Relaxed structures: P42/mnm MnF2(100) on Pnma Ca3SiO(001)

4 cells of MnF2(100) on 1 of Ca3SiO(001), with [001] along [100]; the film is strained by +0.8% and −3.1% in the plane and +1.2% along its normal. The learned potential PET-MAD placed the film on the substrate, for up to three pairs of terminations. DFT then relaxed up to 6 Å on each side of the interface, with the rest of the substrate held and the rest of the film rigid, and the same atoms of each slab alone.

The strained slab of P42/mnm MnF2(100) alone (64 F and 32 Mn atoms), relaxed in r2SCAN+rVV10:
96
Lattice="6.6321 0 0 0 9.3745 0 0 0 33.6" pbc="T T F"
F 0.379 3.332 7.283
F 3.695 3.332 7.283
F 0.379 8.022 7.284
F 3.695 8.021 7.284
Mn 2.037 2.614 8.182
Mn 5.353 2.614 8.182
Mn 2.037 7.303 8.182
Mn 5.353 7.303 8.182
F 0.379 1.586 9.12
F 3.696 1.587 9.121
F 0.379 6.275 9.12
F 3.695 6.276 9.121
F 2.034 3.955 9.738
F 5.35 3.955 9.738
F 2.035 8.645 9.737
F 5.351 8.645 9.737
Mn 0.377 0.206 10.67
Mn 3.693 0.207 10.67
Mn 0.377 4.894 10.669
Mn 3.693 4.894 10.669
F 2.034 1.12 11.627
F 5.351 1.12 11.627
F 2.034 5.806 11.628
F 5.351 5.806 11.628
F 0.378 3.46 12.168
F 3.694 3.461 12.168
F 0.378 8.148 12.169
F 3.694 8.149 12.17
Mn 2.036 2.536 13.128
Mn 5.352 2.536 13.128
Mn 2.036 7.223 13.128
Mn 5.352 7.223 13.128
F 0.378 1.617 14.088
F 3.694 1.617 14.088
F 0.378 6.304 14.088
F 3.694 6.304 14.088
F 2.036 3.961 14.616
F 5.352 3.961 14.616
F 2.036 8.648 14.616
F 5.352 8.648 14.616
Mn 0.378 0.192 15.576
Mn 3.694 0.192 15.576
Mn 0.378 4.88 15.576
Mn 3.694 4.88 15.576
F 2.036 1.111 16.536
F 5.352 1.111 16.536
F 2.036 5.799 16.536
F 5.352 5.799 16.536
F 0.378 3.455 17.064
F 3.694 3.455 17.064
F 0.378 8.142 17.064
F 3.694 8.142 17.064
Mn 2.036 2.536 18.024
Mn 5.352 2.536 18.024
Mn 2.036 7.223 18.024
Mn 5.352 7.223 18.024
F 0.378 1.617 18.984
F 3.694 1.617 18.984
F 0.378 6.304 18.984
F 3.694 6.304 18.984
F 2.036 3.961 19.512
F 5.352 3.961 19.512
F 2.036 8.648 19.512
F 5.352 8.648 19.512
Mn 0.378 0.192 20.472
Mn 3.694 0.192 20.472
Mn 0.378 4.88 20.472
Mn 3.694 4.88 20.472
F 2.036 1.111 21.432
F 5.352 1.111 21.432
F 2.036 5.799 21.432
F 5.352 5.799 21.432
F 0.378 3.455 21.96
F 3.694 3.455 21.96
F 0.378 8.142 21.96
F 3.694 8.142 21.96
Mn 2.036 2.536 22.919
Mn 5.352 2.536 22.919
Mn 2.036 7.223 22.919
Mn 5.352 7.223 22.919
F 0.378 1.617 23.879
F 3.694 1.617 23.879
F 0.378 6.304 23.879
F 3.694 6.304 23.879
F 2.036 3.961 24.407
F 5.352 3.961 24.407
F 2.036 8.648 24.407
F 5.352 8.648 24.407
Mn 0.378 0.192 25.367
Mn 3.694 0.192 25.367
Mn 0.378 4.88 25.367
Mn 3.694 4.88 25.367
F 2.036 1.111 26.327
F 5.352 1.111 26.327
F 2.036 5.799 26.327
F 5.352 5.799 26.327

The interface (42 Ca, 64 F, 32 Mn, 14 O and 14 Si atoms), relaxed in r2SCAN+rVV10:
166
Lattice="6.6321 0 0 0 9.3745 0 0 0 56" pbc="T T F"
Ca 5.651 0.018 6.54
Ca 1.009 4.676 6.553
Ca 3.315 7.035 7.618
O 3.01 4.701 7.718
O 3.633 9.357 7.709
Ca 3.313 2.338 7.775
Si 0.01 2.345 7.939
Si 0.014 7.04 7.98
Ca 5.03 4.746 9.237
Ca 1.641 9.314 9.29
Ca 1.762 4.786 9.621
Ca 4.912 9.264 9.58
Ca 0.006 2.345 10.946
O 0.01 0.011 11.125
Si 3.304 2.343 11.086
O 6.614 4.675 11.121
Si 3.326 7.037 11.091
Ca 0.006 7.029 11.259
Ca 4.93 0.155 12.704
Ca 4.93 4.532 12.704
Ca 1.614 0.155 12.791
Ca 1.614 4.532 12.791
Ca 3.313 7.031 14.193
O 3.316 0 14.41
Si 6.616 2.344 14.408
O 3.316 4.687 14.41
Si 0.016 7.031 14.413
Ca 3.319 2.344 14.628
Ca 5.019 4.842 16.03
Ca 5.019 9.219 16.03
Ca 1.702 4.842 16.117
Ca 1.702 9.219 16.117
Ca 0.003 2.344 17.519
O 0 0 17.736
Si 3.3 2.344 17.739
O 0 4.687 17.736
Si 3.333 7.031 17.734
Ca 6.629 7.031 17.954
Ca 1.614 0.155 19.443
Ca 4.93 0.155 19.356
Ca 1.614 4.532 19.443
Ca 4.93 4.532 19.356
Ca 3.313 7.031 20.845
O 3.316 0 21.062
Si 6.616 2.344 21.06
O 3.316 4.687 21.062
Si 0.016 7.031 21.065
Ca 3.319 2.344 21.28
Ca 5.019 4.842 22.682
Ca 5.019 9.219 22.682
Ca 1.702 4.842 22.769
Ca 1.702 9.219 22.769
Ca 0.024 2.309 24.227
Si 3.283 2.263 24.37
O 6.624 4.662 24.403
Si 3.353 6.994 24.358
O 0.01 9.327 24.405
Ca 6.603 6.992 24.565
Ca 4.782 4.483 25.83
Ca 1.782 9.338 25.912
Ca 5.13 0.027 26.317
Ca 1.443 4.588 26.369
O 3.385 4.56 27.531
Ca 3.384 6.94 27.52
Ca 3.244 2.25 27.648
O 3.236 9.259 27.558
Si 6.553 2.334 27.796
Si 0.079 7.027 27.754
Ca 4.872 4.615 29.232
Ca 1.795 9.231 29.316
F 3.504 6.408 29.72
F 3.137 1.659 29.806
Mn 1.083 6.318 29.959
Mn 5.577 1.724 30.05
F 0.643 0.856 30.839
F 6.023 5.518 30.822
Mn 4.854 7.48 30.941
Mn 1.844 2.8 30.999
F 3.706 3.762 31.116
F 3.017 8.444 31.163
F 6.534 3.141 31.535
F 0.161 7.832 31.467
F 1.702 5.293 31.688
F 4.981 0.666 31.755
F 2.11 1.557 32.599
F 4.563 6.262 32.563
Mn 0.199 0.15 32.845
Mn 6.477 4.843 32.842
Mn 3.257 4.756 33.039
Mn 3.429 0.051 33.064
F 4.937 3.777 33.823
F 1.728 8.449 33.819
F 1.564 3.875 33.89
F 5.133 8.551 33.898
F 0.018 1.455 34.441
F 0.027 6.141 34.432
F 3.402 1.302 34.72
F 3.28 6.003 34.699
Mn 1.682 2.413 35.414
Mn 4.998 2.413 35.414
Mn 1.682 7.1 35.414
Mn 4.998 7.1 35.414
F 0.024 3.332 36.374
F 3.34 3.332 36.374
F 0.024 8.019 36.374
F 3.34 8.019 36.374
F 1.682 0.988 36.902
F 4.998 0.988 36.902
F 1.682 5.675 36.902
F 4.998 5.675 36.902
Mn 0.024 0.069 37.862
Mn 3.34 0.069 37.862
Mn 0.024 4.756 37.862
Mn 3.34 4.756 37.862
F 1.682 3.837 38.822
F 4.998 3.837 38.822
F 1.682 8.525 38.822
F 4.998 8.525 38.822
F 0.024 1.494 39.35
F 3.34 1.494 39.35
F 0.024 6.181 39.35
F 3.34 6.181 39.35
Mn 1.682 2.413 40.31
Mn 4.998 2.413 40.31
Mn 1.682 7.1 40.31
Mn 4.998 7.1 40.31
F 0.024 3.332 41.27
F 3.34 3.332 41.27
F 0.024 8.019 41.27
F 3.34 8.019 41.27
F 1.682 0.988 41.798
F 4.998 0.988 41.798
F 1.682 5.675 41.798
F 4.998 5.675 41.798
Mn 0.024 0.069 42.758
Mn 3.34 0.069 42.758
Mn 0.024 4.756 42.758
Mn 3.34 4.756 42.758
F 1.682 3.837 43.718
F 4.998 3.837 43.718
F 1.682 8.525 43.718
F 4.998 8.525 43.718
F 0.024 1.494 44.246
F 3.34 1.494 44.246
F 0.024 6.181 44.246
F 3.34 6.181 44.246
Mn 1.682 2.413 45.206
Mn 4.998 2.413 45.206
Mn 1.682 7.1 45.206
Mn 4.998 7.1 45.206
F 0.024 3.332 46.165
F 3.34 3.332 46.165
F 0.024 8.019 46.165
F 3.34 8.019 46.165
F 1.682 0.988 46.694
F 4.998 0.988 46.694
F 1.682 5.675 46.694
F 4.998 5.675 46.694
Mn 0.024 0.069 47.653
Mn 3.34 0.069 47.653
Mn 0.024 4.756 47.653
Mn 3.34 4.756 47.653
F 1.682 3.837 48.613
F 4.998 3.837 48.613
F 1.682 8.525 48.613
F 4.998 8.525 48.613
